Relaxed structures: P4/mmm TiAlN2(110) [rock salt (100)] on P21/c As2Se3(010)

3 cells of TiAlN2(110) on 1 of As2Se3(010), with [001] along [100]; the film is strained by +2.4% and −2.3% in the plane and +0.2% along its normal. The learned potential PET-MAD placed the film on the substrate, for up to three pairs of terminations. DFT then relaxed up to 6 Å on each side of the interface, with the rest of the substrate held and the rest of the film rigid, and the same atoms of each slab alone.

The interface (18 Al, 20 As, 36 N, 30 Se and 18 Ti atoms), relaxed in r2SCAN+rVV10:
122
Lattice="4.3063 0 0 -0.1093 12.1222 0 0 0 50.4" pbc="T T F"
Se 2.314 10.37 7.26
Se 2.379 4.961 7.416
As 3.853 12.05 8.11
As 3.94 3.297 8.252
Se 0.331 7.639 8.309
Se 2.532 1.573 9.249
As 1.745 9.346 9.343
As 1.745 6.024 9.462
Se 0.171 11.004 10.168
Se 0.216 4.325 10.344
Se 4.123 7.921 12.244
Se 4.177 1.185 12.529
As 2.615 6.195 13.092
As 2.608 2.859 13.31
Se 1.805 10.65 13.356
Se 4.013 4.589 14.317
As 0.4 8.92 14.363
As 0.517 0.134 14.582
Se 1.97 7.246 15.144
Se 2.025 1.86 15.429
Se 2.172 10.262 17.235
Se 2.227 4.877 17.52
As 3.68 11.988 18.083
As 3.797 3.203 18.301
Se 0.184 7.533 18.348
Se 2.391 1.472 19.308
As 1.589 9.264 19.354
As 1.582 5.927 19.573
Se 0.02 10.938 20.135
Se 0.074 4.201 20.42
Se 4.123 7.921 22.226
Se 4.177 1.185 22.511
As 2.615 6.195 23.074
As 2.608 2.859 23.292
Se 1.805 10.65 23.338
Se 4.013 4.589 24.299
As 0.4 8.92 24.345
As 0.517 0.134 24.563
Se 1.97 7.246 25.126
Se 2.025 1.86 25.411
Se 2.421 10.325 26.981
As 3.951 11.81 27.688
Se 2.515 5.139 27.831
As 3.891 3.136 28.009
Se 2.61 1.358 29.016
As 2.094 9.319 30.026
As 1.916 5.457 30.13
Se 0.43 7.381 30.081
Se 0.427 11.038 30.124
Se 0.472 3.574 30.234
Al 2.396 9.393 32.532
N 0.292 1.315 32.766
N 0.22 5.349 32.819
Al 2.445 5.357 32.824
Ti 0.253 7.376 32.836
N 0.156 9.386 32.82
Ti 0.184 11.417 32.831
Al 2.42 1.309 32.869
Ti 0.23 3.318 32.888
N 2.426 3.32 32.95
N 2.386 7.355 32.936
N 2.346 11.445 32.926
Ti 0.283 1.304 34.899
N 2.439 1.31 34.947
N 0.272 3.335 34.905
Al 2.416 3.338 34.905
Ti 0.261 5.363 34.895
N 2.406 5.355 34.949
N 0.244 7.38 34.892
Al 2.386 7.409 34.871
Ti 0.213 9.397 34.868
N 0.199 11.411 34.881
Al 2.347 11.38 34.87
N 2.363 9.398 34.992
Ti 0.268 3.334 36.946
Ti 0.198 11.416 36.944
N 0.288 1.314 36.992
Al 2.439 1.307 36.968
N 2.422 3.334 36.989
N 0.249 5.357 36.993
Al 2.408 5.364 36.967
Ti 0.236 7.378 36.952
N 2.387 7.371 36.996
N 0.21 9.398 36.993
Al 2.37 9.398 36.971
N 2.349 11.423 36.994
N 2.44 1.315 39.047
N 0.264 3.336 39.034
Al 2.427 3.336 39.037
N 2.404 5.355 39.047
N 0.228 7.377 39.034
Al 2.39 7.377 39.037
N 2.367 9.396 39.047
N 0.191 11.418 39.034
Al 2.354 11.418 39.037
Ti 0.288 1.316 39.062
Ti 0.252 5.356 39.062
Ti 0.215 9.397 39.062
N 0.282 1.315 41.128
Al 2.442 1.315 41.094
Ti 0.27 3.335 41.072
N 2.422 3.335 41.072
N 0.246 5.355 41.128
Al 2.405 5.356 41.094
Ti 0.234 7.376 41.072
N 2.385 7.375 41.072
N 0.21 9.396 41.128
Al 2.369 9.397 41.094
Ti 0.197 11.417 41.072
N 2.349 11.416 41.072
Ti 0.287 1.314 43.085
N 2.437 1.314 43.105
Al 2.424 3.336 43.079
Ti 0.25 5.355 43.085
N 2.401 5.354 43.105
Al 2.388 7.377 43.079
Ti 0.214 9.396 43.085
N 2.365 9.395 43.105
Al 2.352 11.417 43.079
N 0.263 3.336 43.307
N 0.227 7.377 43.307
N 0.19 11.417 43.307

The strained slab of P4/mmm TiAlN2(110) [rock salt (100)] alone (18 Al, 36 N and 18 Ti atoms), relaxed in r2SCAN+rVV10:
72
Lattice="4.3063 0 0 -0.1093 12.1222 0 0 0 24" pbc="T T F"
N 0.329 1.387 6.675
N 0.293 5.428 6.675
N 0.256 9.469 6.675
Al 2.486 1.387 6.903
Ti 0.312 3.408 6.91
N 2.465 3.408 6.895
Al 2.448 5.428 6.903
Ti 0.276 7.449 6.91
N 2.429 7.449 6.895
Al 2.413 9.469 6.903
Ti 0.239 11.489 6.91
N 2.392 11.489 6.895
Ti 0.331 1.387 8.885
N 2.484 1.387 8.916
N 0.312 3.408 8.87
Al 2.465 3.408 8.897
Ti 0.294 5.428 8.885
N 2.447 5.428 8.916
N 0.276 7.449 8.87
Al 2.429 7.449 8.897
Ti 0.258 9.469 8.885
N 2.411 9.469 8.916
N 0.239 11.489 8.87
Al 2.392 11.489 8.897
Ti 0.312 3.408 10.907
Ti 0.276 7.449 10.907
Ti 0.24 11.489 10.907
N 0.33 1.388 10.969
Al 2.484 1.387 10.966
N 2.465 3.408 10.956
N 0.294 5.428 10.969
Al 2.447 5.428 10.966
N 2.429 7.449 10.956
N 0.258 9.469 10.969
Al 2.411 9.469 10.966
N 2.393 11.489 10.956
Ti 0.332 1.388 13.041
N 2.484 1.387 13.026
N 0.308 3.409 13.013
Al 2.47 3.408 13.016
Ti 0.295 5.429 13.041
N 2.447 5.428 13.026
N 0.271 7.449 13.013
Al 2.434 7.449 13.016
Ti 0.259 9.47 13.041
N 2.411 9.468 13.026
N 0.235 11.49 13.013
Al 2.397 11.49 13.016
N 0.326 1.387 15.107
Al 2.485 1.387 15.073
Ti 0.314 3.407 15.051
N 2.465 3.407 15.051
N 0.289 5.428 15.107
Al 2.449 5.428 15.073
Ti 0.277 7.448 15.051
N 2.429 7.448 15.051
N 0.253 9.468 15.107
Al 2.412 9.469 15.073
Ti 0.241 11.489 15.051
N 2.393 11.488 15.051
Ti 0.33 1.387 17.064
N 2.481 1.386 17.084
Al 2.468 3.408 17.058
Ti 0.294 5.427 17.064
N 2.445 5.427 17.084
Al 2.432 7.449 17.058
Ti 0.257 9.468 17.064
N 2.408 9.467 17.084
Al 2.395 11.489 17.058
N 0.307 3.408 17.286
N 0.271 7.449 17.286
N 0.234 11.49 17.286
